Relaxed structures: F-43m BeTe(100) on P63mc KSnAs(10-10)

10 cells of BeTe(100) on 3 of KSnAs(10-10), with [02-1] along [1-210]; the film is strained by +0.5% and −2.1% in the plane and +0.7% along its normal. The learned potential PET-MAD placed the film on the substrate, for up to three pairs of terminations. DFT then relaxed up to 6 Å on each side of the interface, with the rest of the substrate held and the rest of the film rigid, and the same atoms of each slab alone.

The interface (42 As, 70 Be, 42 K, 42 Sn and 70 Te atoms), relaxed in r2SCAN+rVV10:
266
Lattice="12.3589 0 0 0 12.6898 0 0 0 56" pbc="T T F"
K 4.107 0.614 6.615
K 8.227 0.614 6.615
K 12.347 0.614 6.615
Sn 2.026 10.263 6.574
Sn 6.145 10.263 6.574
Sn 10.265 10.263 6.574
As 4.087 8.611 6.918
As 8.206 8.611 6.918
As 12.326 8.611 6.918
K 2.038 6.089 7.752
K 6.157 6.089 7.752
K 10.277 6.089 7.752
As 2.05 2.591 7.989
As 6.17 2.591 7.989
As 10.289 2.591 7.989
Sn 4.11 3.635 9.318
Sn 8.229 3.635 9.318
Sn 12.349 3.635 9.318
Sn 0.011 9.981 9.311
Sn 4.13 9.981 9.311
Sn 8.25 9.981 9.311
K 2.061 0.163 10.292
K 6.181 0.163 10.292
K 10.301 0.163 10.292
As 2.068 8.62 10.488
As 6.188 8.62 10.488
As 10.308 8.62 10.488
As 0 2.267 11.673
As 4.12 2.267 11.673
As 8.239 2.267 11.673
K 0 6.35 11.673
K 4.12 6.35 11.673
K 8.239 6.35 11.673
Sn 2.06 3.588 12.863
Sn 6.179 3.588 12.863
Sn 10.299 3.588 12.863
Sn 2.06 9.933 12.863
Sn 6.179 9.933 12.863
Sn 10.299 9.933 12.863
K 0 0.005 14.052
K 4.12 0.005 14.052
K 8.239 0.005 14.052
As 0 8.612 14.052
As 4.12 8.612 14.052
As 8.239 8.612 14.052
As 2.06 2.267 15.241
As 6.179 2.267 15.241
As 10.299 2.267 15.241
K 2.06 6.35 15.241
K 6.179 6.35 15.241
K 10.299 6.35 15.241
Sn 0 3.588 16.43
Sn 4.12 3.588 16.43
Sn 8.239 3.588 16.43
Sn 0 9.933 16.43
Sn 4.12 9.933 16.43
Sn 8.239 9.933 16.43
K 2.06 0.005 17.619
K 6.179 0.005 17.619
K 10.299 0.005 17.619
As 2.06 8.612 17.619
As 6.179 8.612 17.619
As 10.299 8.612 17.619
As 0 2.267 18.809
As 4.12 2.267 18.809
As 8.239 2.267 18.809
K 0 6.35 18.809
K 4.12 6.35 18.809
K 8.239 6.35 18.809
Sn 2.06 3.588 19.998
Sn 6.179 3.588 19.998
Sn 10.299 3.588 19.998
Sn 2.06 9.933 19.998
Sn 6.179 9.933 19.998
Sn 10.299 9.933 19.998
K 0 0.005 21.187
K 4.12 0.005 21.187
K 8.239 0.005 21.187
As 0 8.612 21.187
As 4.12 8.612 21.187
As 8.239 8.612 21.187
As 2.06 2.267 22.376
As 6.179 2.267 22.376
As 10.299 2.267 22.376
K 2.06 6.35 22.376
K 6.179 6.35 22.376
K 10.299 6.35 22.376
Sn 0 3.588 23.566
Sn 4.12 3.588 23.566
Sn 8.239 3.588 23.566
Sn 0 9.933 23.566
Sn 4.12 9.933 23.566
Sn 8.239 9.933 23.566
K 2.06 0.005 24.755
K 6.179 0.005 24.755
K 10.299 0.005 24.755
As 2.06 8.612 24.755
As 6.179 8.612 24.755
As 10.299 8.612 24.755
As 12.354 2.141 25.815
As 8.176 2.214 25.865
K 12.318 6.467 25.937
As 4.094 2.225 25.952
K 4.076 6.518 26.137
K 8.316 6.617 26.211
Sn 10.312 3.518 26.865
Sn 1.948 3.572 26.887
Sn 6.159 3.645 26.933
Sn 2.126 10.009 27.103
Sn 10.37 10.13 27.064
Sn 6.063 9.94 27.242
As 0.046 8.85 28.153
K 7.803 12.485 28.523
As 4.079 8.721 28.662
As 8.283 9.201 28.742
As 10.142 1.687 28.812
K 3.99 12.267 29.002
As 5.842 2.25 29.339
As 1.671 2.29 29.431
K 6.492 6.496 29.436
K 1.745 6.67 29.541
Sn 8.385 3.52 29.676
Sn 3.785 3.996 29.739
K 10.512 7.394 29.818
K 0.012 11.637 29.768
Sn 11.638 3.237 30.196
Be 8.457 10.145 30.825
Be 3.967 8.693 30.905
Be 1.632 1.33 31.425
Be 6.225 2.836 31.433
Be 11.163 5.061 31.851
Te 6.766 11.401 32.02
Te 1.914 9.052 32.15
Te 10.501 10.055 32.157
Te 3.323 0.062 32.325
Te 5.675 7.704 32.302
Te 9.227 6.232 32.44
Te 11.869 1.4 32.465
Te 8.278 2.485 32.495
Te 0.983 5.21 32.538
Te 4.448 3.864 32.559
Be 7.46 0.424 33.646
Be 9.937 8.244 33.729
Be 6.243 9.619 33.656
Be 2.542 10.849 33.679
Be 11.062 11.902 33.702
Be 5.021 5.924 33.799
Be 1.404 7.243 33.782
Be 3.779 1.88 33.851
Be 0.158 3.304 33.909
Be 8.688 4.426 33.914
Te 0.659 11.461 35.115
Te 5.687 1.262 35.18
Te 6.831 5.14 35.247
Te 3.179 6.477 35.247
Te 11.82 7.711 35.174
Te 8.08 8.931 35.152
Te 4.398 10.237 35.152
Te 9.315 12.68 35.163
Te 1.97 2.59 35.29
Te 10.595 3.855 35.282
Be 1.288 0.654 36.598
Be 9.952 1.916 36.602
Be 6.244 3.201 36.599
Be 2.563 4.542 36.622
Be 11.213 5.807 36.608
Be 7.487 7.056 36.602
Be 3.808 8.363 36.609
Be 0.066 9.585 36.59
Be 8.711 10.791 36.595
Be 5.011 12.089 36.596
Te 3.163 0.057 38.034
Te 11.815 1.325 38.034
Te 8.107 2.595 38.034
Te 4.399 3.864 38.034
Te 0.692 5.133 38.034
Te 9.343 6.401 38.034
Te 5.635 7.67 38.034
Te 1.927 8.939 38.034
Te 10.579 10.208 38.034
Te 6.871 11.477 38.034
Be 7.489 0.691 39.442
Be 3.781 1.96 39.442
Be 0.073 3.229 39.442
Be 8.725 4.498 39.442
Be 5.017 5.767 39.442
Be 1.309 7.036 39.442
Be 9.961 8.305 39.442
Be 6.253 9.574 39.442
Be 2.545 10.843 39.442
Be 11.197 12.112 39.442
Te 9.343 0.057 40.877
Te 5.635 1.325 40.877
Te 1.927 2.595 40.877
Te 10.579 3.864 40.877
Te 6.871 5.133 40.877
Te 3.163 6.401 40.877
Te 11.815 7.67 40.877
Te 8.107 8.939 40.877
Te 4.399 10.208 40.877
Te 0.692 11.477 40.877
Be 1.309 0.691 42.285
Be 9.961 1.96 42.285
Be 6.253 3.229 42.285
Be 2.545 4.498 42.285
Be 11.197 5.767 42.285
Be 7.489 7.036 42.285
Be 3.781 8.305 42.285
Be 0.073 9.574 42.285
Be 8.725 10.843 42.285
Be 5.017 12.112 42.285
Te 3.163 0.057 43.719
Te 11.815 1.325 43.719
Te 8.107 2.595 43.719
Te 4.399 3.864 43.719
Te 0.692 5.133 43.719
Te 9.343 6.401 43.719
Te 5.635 7.67 43.719
Te 1.927 8.939 43.719
Te 10.579 10.208 43.719
Te 6.871 11.477 43.719
Be 7.489 0.691 45.127
Be 3.781 1.96 45.127
Be 0.073 3.229 45.127
Be 8.725 4.498 45.127
Be 5.017 5.767 45.127
Be 1.309 7.036 45.127
Be 9.961 8.305 45.127
Be 6.253 9.574 45.127
Be 2.545 10.843 45.127
Be 11.197 12.112 45.127
Te 5.647 1.321 46.533
Te 10.591 3.859 46.533
Te 3.175 6.397 46.533
Te 8.119 8.935 46.533
Te 0.703 11.473 46.533
Te 9.319 0.067 46.59
Te 1.904 2.605 46.59
Te 6.847 5.143 46.59
Te 11.791 7.681 46.59
Te 4.375 10.219 46.59
Be 1.339 0.613 48.047
Be 10.033 2.008 48.047
Be 6.282 3.151 48.047
Be 2.618 4.545 48.047
Be 11.226 5.689 48.047
Be 7.561 7.083 48.047
Be 3.81 8.227 48.047
Be 0.146 9.621 48.047
Be 8.754 10.765 48.047
Be 5.09 12.159 48.047
Be 7.886 0.553 48.809
Be 0.471 3.091 48.809
Be 5.414 5.629 48.809
Be 10.358 8.167 48.809
Be 2.942 10.705 48.809
Te 3.256 0.154 49.498
Te 11.825 1.179 49.497
Te 8.199 2.692 49.498
Te 4.409 3.717 49.497
Te 0.784 5.229 49.498
Te 9.353 6.255 49.497
Te 5.728 7.767 49.498
Te 1.938 8.793 49.497
Te 10.671 10.305 49.498
Te 6.881 11.331 49.497

The strained slab of F-43m BeTe(100) alone (70 Be and 70 Te atoms), relaxed in r2SCAN+rVV10:
140
Lattice="12.3589 0 0 0 12.6898 0 0 0 30.72" pbc="T T F"
Be 6.192 3.208 6.639
Te 3.257 0.004 6.772
Te 11.64 1.337 6.778
Te 8.263 2.475 6.787
Te 4.12 3.939 6.787
Te 0.742 5.074 6.777
Te 9.123 6.408 6.771
Te 5.724 7.622 6.786
Te 1.719 8.987 6.767
Te 10.662 10.114 6.768
Te 6.656 11.48 6.787
Be 1.417 1.108 7.426
Be 10.964 5.305 7.424
Be 3.862 8.739 7.353
Be 8.518 10.363 7.354
Be 7.424 0.629 8.249
Be 3.786 1.912 8.222
Be 0.012 3.206 8.208
Be 8.597 4.501 8.224
Be 4.959 5.784 8.249
Be 1.246 7.029 8.231
Be 9.958 8.25 8.217
Be 6.192 9.551 8.239
Be 2.424 10.851 8.216
Be 11.137 12.072 8.231
Te 9.287 0.028 9.708
Te 5.595 1.315 9.717
Te 1.869 2.537 9.712
Te 10.515 3.874 9.712
Te 6.788 5.097 9.718
Te 3.097 6.385 9.707
Te 11.766 7.647 9.726
Te 8.071 8.942 9.717
Te 4.312 10.16 9.716
Te 0.618 11.453 9.725
Be 1.24 0.638 11.12
Be 9.887 1.9 11.116
Be 6.193 3.205 11.114
Be 2.499 4.512 11.115
Be 11.145 5.773 11.12
Be 7.418 6.978 11.11
Be 3.71 8.258 11.121
Be 0.013 9.55 11.114
Be 8.676 10.844 11.122
Be 4.968 12.124 11.109
Te 3.103 0.033 12.546
Te 11.755 1.302 12.546
Te 8.047 2.571 12.546
Te 4.339 3.84 12.546
Te 0.631 5.109 12.546
Te 9.283 6.378 12.546
Te 5.575 7.647 12.546
Te 1.867 8.916 12.546
Te 10.519 10.185 12.546
Te 6.811 11.454 12.546
Be 7.429 0.668 13.954
Be 3.721 1.937 13.954
Be 0.013 3.206 13.954
Be 8.665 4.475 13.954
Be 4.957 5.744 13.954
Be 1.249 7.013 13.954
Be 9.9 8.282 13.954
Be 6.193 9.551 13.954
Be 2.485 10.82 13.954
Be 11.136 12.089 13.954
Te 9.283 0.033 15.388
Te 5.575 1.302 15.388
Te 1.867 2.571 15.388
Te 10.519 3.84 15.388
Te 6.811 5.109 15.388
Te 3.103 6.378 15.388
Te 11.755 7.647 15.388
Te 8.047 8.916 15.388
Te 4.339 10.185 15.388
Te 0.631 11.454 15.388
Be 1.249 0.668 16.796
Be 9.9 1.937 16.796
Be 6.193 3.206 16.796
Be 2.485 4.475 16.796
Be 11.136 5.744 16.796
Be 7.429 7.013 16.796
Be 3.721 8.282 16.796
Be 0.013 9.551 16.796
Be 8.665 10.82 16.796
Be 4.957 12.089 16.796
Te 3.103 0.033 18.23
Te 11.755 1.302 18.23
Te 8.047 2.571 18.23
Te 4.339 3.84 18.23
Te 0.631 5.109 18.23
Te 9.283 6.378 18.23
Te 5.575 7.647 18.23
Te 1.867 8.916 18.23
Te 10.519 10.185 18.23
Te 6.811 11.454 18.23
Be 7.429 0.668 19.638
Be 3.721 1.937 19.638
Be 0.013 3.206 19.638
Be 8.665 4.475 19.638
Be 4.957 5.744 19.638
Be 1.249 7.013 19.638
Be 9.9 8.282 19.638
Be 6.193 9.551 19.638
Be 2.485 10.82 19.638
Be 11.136 12.089 19.638
Te 5.587 1.298 21.044
Te 10.53 3.836 21.044
Te 3.115 6.374 21.044
Te 8.059 8.912 21.044
Te 0.643 11.45 21.044
Te 9.259 0.044 21.101
Te 1.843 2.582 21.101
Te 6.787 5.12 21.101
Te 11.731 7.658 21.101
Te 4.315 10.196 21.101
Be 1.278 0.59 22.558
Be 9.973 1.984 22.558
Be 6.222 3.128 22.558
Be 2.558 4.522 22.558
Be 11.166 5.666 22.558
Be 7.501 7.06 22.558
Be 3.75 8.204 22.558
Be 0.086 9.598 22.558
Be 8.694 10.742 22.558
Be 5.03 12.136 22.558
Be 7.826 0.53 23.32
Be 0.411 3.068 23.32
Be 5.354 5.606 23.32
Be 10.298 8.144 23.32
Be 2.882 10.682 23.32
Te 3.196 0.13 24.009
Te 11.765 1.156 24.009
Te 8.139 2.668 24.009
Te 4.349 3.694 24.009
Te 0.724 5.206 24.009
Te 9.293 6.232 24.009
Te 5.668 7.744 24.009
Te 1.877 8.77 24.009
Te 10.611 10.282 24.009
Te 6.821 11.308 24.009

The interface (42 As, 70 Be, 42 K, 42 Sn and 70 Te atoms), relaxed in r2SCAN+rVV10:
266
Lattice="12.3589 0 0 0 12.6898 0 0 0 60.48" pbc="T T F"
Sn 2.026 10.263 7.122
Sn 6.145 10.263 7.122
Sn 10.265 10.263 7.122
K 4.107 0.614 7.163
K 8.227 0.614 7.163
K 12.347 0.614 7.163
As 4.087 8.611 7.465
As 8.206 8.611 7.465
As 12.326 8.611 7.465
K 2.038 6.089 8.3
K 6.157 6.089 8.3
K 10.277 6.089 8.3
As 2.05 2.591 8.536
As 6.17 2.591 8.536
As 10.289 2.591 8.536
Sn 4.11 3.635 9.865
Sn 8.229 3.635 9.865
Sn 12.349 3.635 9.865
Sn 0.011 9.981 9.859
Sn 4.13 9.981 9.859
Sn 8.25 9.981 9.859
K 2.061 0.163 10.839
K 6.181 0.163 10.839
K 10.301 0.163 10.839
As 2.068 8.62 11.036
As 6.188 8.62 11.036
As 10.308 8.62 11.036
As 0 2.267 12.221
As 4.12 2.267 12.221
As 8.239 2.267 12.221
K 0 6.35 12.221
K 4.12 6.35 12.221
K 8.239 6.35 12.221
Sn 2.06 3.588 13.41
Sn 6.179 3.588 13.41
Sn 10.299 3.588 13.41
Sn 2.06 9.933 13.41
Sn 6.179 9.933 13.41
Sn 10.299 9.933 13.41
K 0 0.005 14.599
K 4.12 0.005 14.599
K 8.239 0.005 14.599
As 0 8.612 14.599
As 4.12 8.612 14.599
As 8.239 8.612 14.599
As 2.06 2.267 15.789
As 6.179 2.267 15.789
As 10.299 2.267 15.789
K 2.06 6.35 15.789
K 6.179 6.35 15.789
K 10.299 6.35 15.789
Sn 0 3.588 16.978
Sn 4.12 3.588 16.978
Sn 8.239 3.588 16.978
Sn 0 9.933 16.978
Sn 4.12 9.933 16.978
Sn 8.239 9.933 16.978
K 2.06 0.005 18.167
K 6.179 0.005 18.167
K 10.299 0.005 18.167
As 2.06 8.612 18.167
As 6.179 8.612 18.167
As 10.299 8.612 18.167
As 0 2.267 19.356
As 4.12 2.267 19.356
As 8.239 2.267 19.356
K 0 6.35 19.356
K 4.12 6.35 19.356
K 8.239 6.35 19.356
Sn 2.06 3.588 20.546
Sn 6.179 3.588 20.546
Sn 10.299 3.588 20.546
Sn 2.06 9.933 20.546
Sn 6.179 9.933 20.546
Sn 10.299 9.933 20.546
K 0 0.005 21.735
K 4.12 0.005 21.735
K 8.239 0.005 21.735
As 0 8.612 21.735
As 4.12 8.612 21.735
As 8.239 8.612 21.735
As 2.06 2.267 22.924
As 6.179 2.267 22.924
As 10.299 2.267 22.924
K 2.06 6.35 22.924
K 6.179 6.35 22.924
K 10.299 6.35 22.924
Sn 0 3.588 24.113
Sn 4.12 3.588 24.113
Sn 8.239 3.588 24.113
Sn 0 9.933 24.113
Sn 4.12 9.933 24.113
Sn 8.239 9.933 24.113
K 2.06 0.005 25.303
K 6.179 0.005 25.303
K 10.299 0.005 25.303
As 2.06 8.612 25.303
As 6.179 8.612 25.303
As 10.299 8.612 25.303
As 12.355 2.183 26.394
As 8.214 2.243 26.454
As 4.142 2.26 26.51
K 0.001 6.468 26.742
K 8.288 6.478 26.683
K 4.055 6.476 26.758
Sn 1.991 3.588 27.522
Sn 10.322 3.57 27.475
Sn 6.215 3.616 27.643
Sn 2.05 9.904 27.692
Sn 6.226 9.879 27.709
Sn 10.333 9.883 27.717
As 0.025 8.804 29.012
As 4.14 8.965 29.038
As 8.278 8.896 29.058
K 4.109 12.474 29.297
As 10.257 1.965 29.633
As 1.949 2.191 29.9
K 0.021 12.106 29.933
As 6.158 2.243 30.049
K 6.176 6.647 30.099
Sn 3.974 3.889 30.342
Sn 12.167 3.716 30.391
K 8.027 12.06 30.415
Sn 8.405 3.604 30.686
K 10.329 7.152 30.98
K 2.162 7.617 31.17
Te 2.501 4.613 33.033
Te 12.297 9.735 32.977
Te 5.057 12.213 32.988
Te 9.933 2.05 33.063
Te 7.492 7.208 33.134
Be 5.417 0.9 34.81
Be 4.554 10.896 34.821
Be 10.327 3.352 34.948
Be 7.026 5.801 34.907
Be 11.983 8.471 34.905
Be 7.9 8.578 34.935
Be 0.429 10.957 34.895
Be 9.477 0.807 34.98
Be 2.115 3.384 34.963
Be 2.932 5.854 34.961
Te 7.417 0.83 36.147
Te 3.763 2.088 36.092
Te 0.034 3.357 36.127
Te 8.689 4.616 36.134
Te 4.994 5.884 36.149
Te 1.268 7.173 36.083
Te 6.195 9.721 36.131
Te 2.512 10.97 36.085
Te 11.162 12.238 36.115
Te 9.935 8.447 36.155
Be 3.096 0.196 37.517
Be 11.809 1.44 37.539
Be 4.397 3.968 37.547
Be 0.626 5.282 37.523
Be 1.921 9.062 37.516
Be 8.032 2.734 37.566
Be 9.338 6.52 37.553
Be 5.567 7.812 37.554
Be 10.516 10.36 37.56
Be 6.851 11.601 37.564
Te 2.506 4.628 38.947
Te 1.278 0.818 38.986
Te 9.927 2.086 38.957
Te 6.214 3.358 39.011
Te 11.164 5.897 38.994
Te 7.452 7.166 38.957
Te 3.738 8.435 38.989
Te 0.045 9.705 38.953
Te 8.683 10.976 38.999
Te 4.966 12.244 38.955
Be 9.305 0.186 40.377
Be 5.598 1.455 40.377
Be 1.89 2.724 40.377
Be 10.541 3.993 40.377
Be 6.834 5.262 40.377
Be 3.126 6.531 40.377
Be 11.777 7.8 40.377
Be 8.069 9.069 40.377
Be 4.362 10.338 40.377
Be 0.654 11.607 40.377
Te 7.452 0.821 41.811
Te 3.744 2.09 41.811
Te 0.036 3.359 41.811
Te 8.688 4.628 41.811
Te 4.98 5.897 41.811
Te 1.272 7.166 41.811
Te 9.924 8.435 41.811
Te 6.216 9.704 41.811
Te 2.508 10.973 41.811
Te 11.159 12.242 41.811
Be 3.126 0.186 43.219
Be 11.777 1.455 43.219
Be 8.069 2.724 43.219
Be 4.362 3.993 43.219
Be 0.654 5.262 43.219
Be 9.305 6.531 43.219
Be 5.598 7.8 43.219
Be 1.89 9.069 43.219
Be 10.541 10.338 43.219
Be 6.834 11.607 43.219
Te 1.272 0.821 44.653
Te 9.924 2.09 44.653
Te 6.216 3.359 44.653
Te 2.508 4.628 44.653
Te 11.159 5.897 44.653
Te 7.452 7.166 44.653
Te 3.744 8.435 44.653
Te 0.036 9.704 44.653
Te 8.688 10.973 44.653
Te 4.98 12.242 44.653
Be 9.305 0.186 46.061
Be 5.598 1.455 46.061
Be 1.89 2.724 46.061
Be 10.541 3.993 46.061
Be 6.834 5.262 46.061
Be 3.126 6.531 46.061
Be 11.777 7.8 46.061
Be 8.069 9.069 46.061
Be 4.362 10.338 46.061
Be 0.654 11.607 46.061
Te 7.452 0.821 47.496
Te 3.744 2.09 47.496
Te 0.036 3.359 47.496
Te 8.688 4.628 47.496
Te 4.98 5.897 47.496
Te 1.272 7.166 47.496
Te 9.924 8.435 47.496
Te 6.216 9.704 47.496
Te 2.508 10.973 47.496
Te 11.159 12.242 47.496
Be 3.121 0.158 48.896
Be 11.782 1.486 48.897
Be 8.065 2.696 48.896
Be 4.366 4.024 48.897
Be 0.649 5.234 48.896
Be 9.31 6.561 48.897
Be 5.593 7.772 48.896
Be 1.895 9.099 48.897
Be 10.537 10.31 48.896
Be 6.838 11.637 48.897
Te 1.273 0.823 50.338
Te 6.217 3.36 50.338
Te 11.16 5.898 50.338
Te 3.745 8.436 50.338
Te 8.688 10.974 50.338
Te 9.925 2.093 50.358
Te 2.51 4.631 50.358
Te 7.453 7.169 50.358
Te 0.038 9.707 50.358
Te 4.981 12.245 50.358
Be 9.81 0.017 51.598
Be 5.091 1.631 51.6
Be 2.395 2.555 51.598
Be 10.034 4.168 51.6
Be 7.338 5.093 51.598
Be 2.619 6.706 51.6
Be 12.282 7.631 51.598
Be 7.562 9.244 51.6
Be 4.866 10.169 51.598
Be 0.147 11.782 51.6
Te 3.74 2.088 53.373
Te 8.684 4.626 53.373
Te 1.269 7.164 53.373
Te 6.212 9.702 53.373
Te 11.156 12.24 53.373

The strained slab of F-43m BeTe(100) alone (70 Be and 70 Te atoms), relaxed in r2SCAN+rVV10:
140
Lattice="12.3589 0 0 0 12.6898 0 0 0 33.6" pbc="T T F"
Te 0.032 9.703 6.65
Te 9.919 2.089 6.65
Te 2.504 4.627 6.651
Te 7.448 7.164 6.65
Te 4.975 12.241 6.651
Be 9.473 0.698 8.394
Be 5.432 0.938 8.395
Be 2.058 3.236 8.395
Be 10.376 3.476 8.394
Be 7.002 5.773 8.394
Be 2.96 6.014 8.395
Be 11.945 8.312 8.394
Be 7.904 8.551 8.395
Be 4.53 10.849 8.395
Be 0.488 11.09 8.394
Te 7.453 0.817 9.7
Te 3.745 2.088 9.68
Te 0.037 3.356 9.7
Te 8.69 4.626 9.68
Te 4.982 5.894 9.7
Te 1.273 7.164 9.68
Te 9.925 8.432 9.7
Te 6.218 9.702 9.68
Te 2.509 10.97 9.7
Te 11.161 12.24 9.68
Be 3.103 0.195 11.114
Be 11.805 1.441 11.115
Be 8.047 2.733 11.114
Be 4.39 3.979 11.115
Be 0.632 5.272 11.114
Be 9.333 6.516 11.115
Be 5.575 7.809 11.114
Be 1.918 9.054 11.115
Be 10.519 10.347 11.114
Be 6.861 11.592 11.115
Te 9.926 2.087 12.527
Te 2.51 4.625 12.527
Te 7.454 7.163 12.527
Te 0.039 9.701 12.527
Te 4.982 12.239 12.527
Te 1.275 0.818 12.553
Te 6.219 3.356 12.553
Te 11.162 5.894 12.553
Te 3.747 8.432 12.553
Te 8.69 10.97 12.553
Be 9.309 0.183 13.938
Be 5.601 1.452 13.938
Be 1.894 2.721 13.938
Be 10.545 3.99 13.938
Be 6.837 5.259 13.938
Be 3.13 6.528 13.938
Be 11.781 7.797 13.938
Be 8.073 9.066 13.938
Be 4.366 10.335 13.938
Be 0.658 11.604 13.938
Te 7.455 0.818 15.373
Te 3.748 2.087 15.373
Te 0.04 3.356 15.373
Te 8.691 4.625 15.373
Te 4.984 5.894 15.373
Te 1.276 7.163 15.373
Te 9.927 8.432 15.373
Te 6.22 9.701 15.373
Te 2.512 10.97 15.373
Te 11.163 12.239 15.373
Be 3.13 0.183 16.781
Be 11.781 1.452 16.781
Be 8.073 2.721 16.781
Be 4.366 3.99 16.781
Be 0.658 5.259 16.781
Be 9.309 6.528 16.781
Be 5.601 7.797 16.781
Be 1.894 9.066 16.781
Be 10.545 10.335 16.781
Be 6.837 11.604 16.781
Te 1.276 0.818 18.215
Te 9.927 2.087 18.215
Te 6.22 3.356 18.215
Te 2.512 4.625 18.215
Te 11.163 5.894 18.215
Te 7.455 7.163 18.215
Te 3.748 8.432 18.215
Te 0.04 9.701 18.215
Te 8.691 10.97 18.215
Te 4.984 12.239 18.215
Be 9.309 0.183 19.623
Be 5.601 1.452 19.623
Be 1.894 2.721 19.623
Be 10.545 3.99 19.623
Be 6.837 5.259 19.623
Be 3.13 6.528 19.623
Be 11.781 7.797 19.623
Be 8.073 9.066 19.623
Be 4.366 10.335 19.623
Be 0.658 11.604 19.623
Te 7.455 0.818 21.058
Te 3.748 2.087 21.058
Te 0.04 3.356 21.058
Te 8.691 4.625 21.058
Te 4.984 5.894 21.058
Te 1.276 7.163 21.058
Te 9.927 8.432 21.058
Te 6.22 9.701 21.058
Te 2.512 10.97 21.058
Te 11.163 12.239 21.058
Be 3.125 0.155 22.458
Be 11.785 1.483 22.458
Be 8.069 2.693 22.458
Be 4.37 4.021 22.458
Be 0.653 5.231 22.458
Be 9.314 6.559 22.458
Be 5.597 7.769 22.458
Be 1.898 9.096 22.458
Be 10.54 10.307 22.458
Be 6.842 11.634 22.458
Te 1.277 0.82 23.899
Te 9.929 2.09 23.919
Te 6.221 3.357 23.899
Te 2.513 4.628 23.919
Te 11.164 5.895 23.899
Te 7.457 7.166 23.919
Te 3.749 8.433 23.899
Te 0.042 9.704 23.919
Te 8.692 10.971 23.899
Te 4.985 12.242 23.919
Be 9.814 0.014 25.16
Be 5.094 1.628 25.162
Be 2.398 2.552 25.16
Be 10.038 4.165 25.162
Be 7.342 5.09 25.16
Be 2.623 6.703 25.162
Be 12.286 7.628 25.16
Be 7.566 9.241 25.162
Be 4.87 10.166 25.16
Be 0.151 11.779 25.162
Te 3.744 2.085 26.935
Te 8.688 4.623 26.935
Te 1.272 7.161 26.935
Te 6.216 9.699 26.935
Te 11.16 12.237 26.935
